Relaxed structures from a DFT study of the aqueous equilibrium [Ca(H2O)8]²⁺ + C2O4²⁻ ⇌ [Ca(C2O4)(H2O)6] + 2 H2O; ligand, in any protonation state: oxalate

They can include metastable forms and fragments. Learned potentials proposed many of the starting structures.

A dissolved species (2 C, 1 Ca, 10 H and 9 O atoms, singlet), relaxed in B3LYP-D4 in a continuum of water:
22
pbc="F F F"
Ca 0.11 0.174 0.092
O 0.419 -2.069 -0.599
C -0.528 -2.708 -1.151
O -0.487 -3.892 -1.538
C -1.866 -1.896 -1.35
O -1.847 -0.703 -0.918
O -2.829 -2.462 -1.903
O -1.648 1.802 0.499
O 0.546 1.196 -2.039
O 2.52 -0.171 0.092
O -0.292 -0.829 2.236
O 1.109 1.998 1.371
H -2.571 1.643 0.25
H -1.653 2.613 1.03
H -0.136 1.565 -2.621
H 1.374 1.626 -2.303
H 2.92 -0.916 -0.381
H 3.21 0.507 0.143
H -0.457 -0.382 3.08
H -0.503 -1.763 2.388
H 1.982 1.966 1.791
H 0.626 2.701 1.831

A dissolved species (2 C, 1 Ca, 14 H and 11 O atoms, singlet), relaxed in B3LYP-D4 in a continuum of water:
28
pbc="F F F"
Ca 0.003 0.548 -0.19
O 0.791 -0.7 1.688
C 0.107 -1.601 2.256
O -0.826 -1.398 3.07
C 0.422 -3.064 1.843
O 0.679 -3.894 2.739
O 0.381 -3.295 0.592
O 1.561 -1.333 -1.05
O -1.405 -1.464 -0.477
O -1.726 0.84 1.635
O -2.064 1.474 -1.214
O 2.417 1.158 -0.024
O 0.442 1.037 -2.546
O 0.143 2.915 0.399
H 1.469 -1.632 -1.967
H 1.264 -2.094 -0.499
H -0.874 -2.254 -0.217
H -1.762 -1.665 -1.354
H -1.514 0.161 2.318
H -1.681 1.688 2.102
H -2.33 1.224 -2.113
H -2.858 1.342 -0.673
H 2.816 0.362 -0.414
H 2.79 1.901 -0.523
H 1.341 0.956 -2.9
H 0.071 1.825 -2.973
H -0.599 3.521 0.254
H 0.941 3.443 0.239

A dissolved species (2 C, 1 Ca, 12 H and 10 O atoms, singlet), relaxed in B3LYP-D4 in a continuum of water:
25
pbc="F F F"
Ca 0.156 -0.197 0.48
O 1.124 -0.583 -1.634
C 0.9 -0.283 -2.848
O 1.595 -0.625 -3.828
C -0.349 0.585 -3.106
O -1.437 -0.023 -3.304
O -0.195 1.836 -3.053
O -1.722 -1.099 -0.751
O 1.873 -1.891 0.804
O -0.632 -1.667 2.253
O -1.745 1.001 1.493
O 1.327 0.895 2.297
O 0.524 2.059 -0.379
H -2.629 -1.062 -0.412
H -1.777 -0.835 -1.699
H 2.307 -2.101 1.645
H 2.559 -1.989 0.126
H -0.41 -2.609 2.296
H -1.526 -1.595 2.621
H -2.398 1.413 0.907
H -1.558 1.673 2.167
H 1.84 1.711 2.183
H 1.757 0.421 3.025
H 0.09 2.809 0.055
H 0.326 2.158 -1.34

A dissolved species (2 C, 1 Ca, 8 H and 8 O atoms, singlet), relaxed in B3LYP-D4 in a continuum of water:
19
pbc="F F F"
Ca 0.114 -0.067 -0.281
O -1.752 -0.074 1.093
C -1.667 0.403 2.27
O -2.582 0.444 3.11
C -0.252 0.987 2.665
O 0.645 0.899 1.768
O -0.111 1.483 3.796
O 0.678 -2.284 0.394
O -0.667 -1.103 -2.279
O -0.562 1.97 -1.318
O 2.346 0.287 -1.01
H 1.348 -2.86 -0.007
H 0.115 -2.868 0.925
H -1.121 -0.672 -3.02
H -0.733 -2.056 -2.449
H -1.42 2.403 -1.188
H -0.182 2.374 -2.113
H 2.737 0.059 -1.868
H 3.067 0.674 -0.488

A dissolved species (2 C, 1 Ca, 12 H and 10 O atoms, singlet), relaxed in B3LYP-D4 in a continuum of water:
25
pbc="F F F"
Ca 0.062 -0.08 -0.176
O 0.212 0.185 2.215
C -0.818 0.488 2.887
O -0.875 0.629 4.125
C -2.136 0.699 2.045
O -3.183 1.011 2.647
O -2.018 0.529 0.794
O 1.352 -0.797 -2.136
O -0.691 1.548 -1.931
O -1.624 -1.26 -1.625
O -0.162 -2.413 0.596
O 2.367 -0.763 0.647
O 1.227 2.086 0.085
H 2.297 -1.008 -2.086
H 1.222 -0.411 -3.015
H -1.539 1.342 -2.354
H -0.754 2.486 -1.694
H -1.424 -1.401 -2.563
H -2.517 -0.882 -1.616
H -0.442 -3.097 -0.032
H 0.535 -2.826 1.128
H 3.139 -0.263 0.342
H 2.282 -0.537 1.588
H 1.88 2.174 0.796
H 1.608 2.562 -0.668

A dissolved species (2 C, 1 Ca, 8 H and 8 O atoms, singlet), relaxed in B3LYP-D4 in a continuum of water:
19
pbc="F F F"
Ca 0.24 0.011 0.269
O -0.765 -1.465 -1.208
C -1.598 -1.025 -2.064
O -2.197 -1.703 -2.917
C -1.871 0.531 -2.008
O -2.681 1.02 -2.814
O -1.22 1.168 -1.119
O -1.293 -0.468 2.038
O 1.663 -1.557 1.36
O 2.206 0.398 -1.042
O 0.723 2.061 1.382
H 2.566 -0.266 -1.652
H 2.552 -1.819 1.075
H 0.119 2.817 1.454
H -1.679 0.212 2.612
H 1.405 2.206 2.056
H -1.953 -1.179 2.003
H 2.374 1.253 -1.469
H 1.409 -2.195 2.045

A dissolved species (2 C, 1 Ca, 10 H and 9 O atoms, singlet), relaxed in B3LYP-D4 in a continuum of water:
22
pbc="F F F"
Ca 0.119 0.167 0.11
O 0.439 -2.064 -0.608
C -0.519 -2.716 -1.127
O -0.482 -3.904 -1.501
C -1.867 -1.914 -1.298
O -1.851 -0.724 -0.857
O -2.834 -2.483 -1.84
O -1.625 1.819 0.506
O 0.528 1.234 -2.003
O 2.536 -0.139 0.068
O -0.281 -0.868 2.244
O 1.101 1.951 1.467
H -2.49 1.741 0.074
H -1.524 2.76 0.716
H -0.154 1.594 -2.591
H 1.368 1.595 -2.325
H 2.926 -0.847 -0.468
H 3.196 0.57 0.078
H -0.518 -0.41 3.065
H -0.606 -1.775 2.349
H 1.958 1.865 1.913
H 0.581 2.547 2.027

A dissolved species (2 C, 1 Ca, 10 H and 9 O atoms, singlet), relaxed in B3LYP-D4 in a continuum of water:
22
pbc="F F F"
Ca 0.113 0.179 0.077
O 0.402 -2.079 -0.572
C -0.542 -2.711 -1.137
O -0.518 -3.906 -1.49
C -1.852 -1.873 -1.402
O -1.825 -0.675 -0.984
O -2.803 -2.425 -1.988
O -1.661 1.782 0.542
O 0.543 1.202 -2.057
O 2.515 -0.205 0.116
O -0.304 -0.796 2.229
O 1.131 2.053 1.271
H -2.588 1.557 0.365
H -1.685 2.473 1.22
H -0.159 1.463 -2.672
H 1.297 1.774 -2.268
H 2.913 -0.973 -0.323
H 3.225 0.451 0.189
H -0.487 -0.349 3.069
H -0.375 -1.745 2.415
H 2.009 2.037 1.682
H 0.65 2.766 1.717

A dissolved species with 12 outer waters (2 C, 1 Ca, 34 H and 21 O atoms, singlet), relaxed in B3LYP-D4 in a continuum of water:
58
pbc="F F F"
Ca -0.153 0.304 0.008
O -0.108 -2.055 -0.217
C -0.914 -2.665 -0.969
O -1.018 -3.907 -1.089
C -1.879 -1.751 -1.804
O -1.806 -0.511 -1.539
O -2.645 -2.27 -2.638
O -2.068 1.778 0.388
O 0.514 1.746 -1.892
O 2.2 -0.28 -0.451
O -0.046 -0.448 2.292
O 0.696 2.393 1.118
H -2.965 1.491 0.095
H -2.147 2.243 1.247
H -0.092 2.527 -1.923
H 1.412 2.094 -1.714
H 2.264 -0.924 -1.201
H 2.7 0.516 -0.739
H -0.386 0.048 3.078
H -0.256 -1.399 2.474
H 1.63 2.373 1.45
H 0.689 3.103 0.456
O 3.295 2.136 1.803
H 3.711 2.62 2.532
H 3.229 1.186 2.088
O 2.8 -0.503 2.229
H 2.753 -0.61 1.251
H 1.848 -0.486 2.469
O -0.675 -3.036 2.898
H -0.394 -3.768 2.293
H -0.351 -3.293 3.774
O -1.049 0.921 4.445
H -0.368 1.111 5.107
H -1.202 1.778 3.978
O -4.182 0.691 -0.953
H -4.511 1.285 -1.645
H -3.405 0.232 -1.355
O 3.192 2.252 -0.994
H 4.024 2.422 -1.46
H 3.385 2.371 -0.038
O -1.383 3.038 2.768
H -1.464 3.977 2.993
H -0.534 2.943 2.27
O -3.011 -4.852 -3.518
H -3.659 -4.702 -4.221
H -2.829 -3.953 -3.153
O -1.438 3.622 -1.61
H -1.175 4.476 -1.236
H -1.738 3.083 -0.841
O 0.564 -0.124 -3.927
H 0.967 0.267 -4.717
H 0.526 0.609 -3.267
O -0.009 -5.064 1.156
H -0.314 -4.68 0.291
H 0.952 -5.149 1.066
O 2.178 -1.918 -2.63
H 1.621 -1.31 -3.18
H 3.025 -1.975 -3.096

A dissolved species with 12 outer waters (2 C, 1 Ca, 36 H and 22 O atoms, singlet), relaxed in B3LYP-D4 in a continuum of water:
61
pbc="F F F"
Ca 0.534 -0.831 -0.44
O 0.592 -0.572 1.945
C -0.361 -0.067 2.582
O -0.379 0.148 3.822
C -1.619 0.321 1.732
O -2.59 0.854 2.306
O -1.529 0.053 0.497
O 1.482 -2.123 -2.355
O -0.22 0.399 -2.559
O -1.261 -2.287 -1.534
O 0.881 -3.127 0.504
O 3.013 -0.911 0.109
O 1.268 1.502 -0.376
H 2.24 -2.681 -2.086
H 1.788 -1.56 -3.1
H -1.069 0.055 -2.906
H -0.407 1.344 -2.345
H -0.652 -2.644 -2.203
H -1.936 -1.778 -2.041
H 0.099 -3.719 0.465
H 1.619 -3.608 0.088
H 3.536 -0.304 -0.437
H 3.228 -0.659 1.041
H 1.676 1.855 0.45
H 0.593 2.151 -0.66
O -1.646 -4.284 0.289
H -1.687 -3.616 -0.436
H -1.773 -5.14 -0.146
O -2.839 -0.549 -2.938
H -3.483 -0.673 -3.651
H -3.177 0.182 -2.362
O 3.377 -3.47 -0.818
H 3.48 -2.585 -0.396
H 4.263 -3.857 -0.87
O 2.06 -0.57 4.813
H 2.262 0.024 5.553
H 1.157 -0.297 4.499
O 1.82 -0.158 -4.286
H 1.083 0.19 -3.726
H 2.565 0.441 -4.123
O -3.159 1.43 -1.127
H -2.578 0.895 -0.52
H -3.915 1.664 -0.545
O 2.456 2.331 1.952
H 2.963 1.529 2.223
H 3.121 3.026 1.836
O -4.825 1.833 1.074
H -5.537 1.184 1.183
H -4.042 1.435 1.535
O -2.261 1.074 5.582
H -3.062 1.344 5.11
H -1.651 0.762 4.871
O -0.846 2.893 -1.585
H -1.768 2.591 -1.421
H -0.897 3.654 -2.208
O -0.855 5.046 -3.325
H -0.734 4.769 -4.247
H -1.689 5.542 -3.33
O 3.629 -0.065 2.653
H 3.098 -0.291 3.464
H 4.559 -0.097 2.923
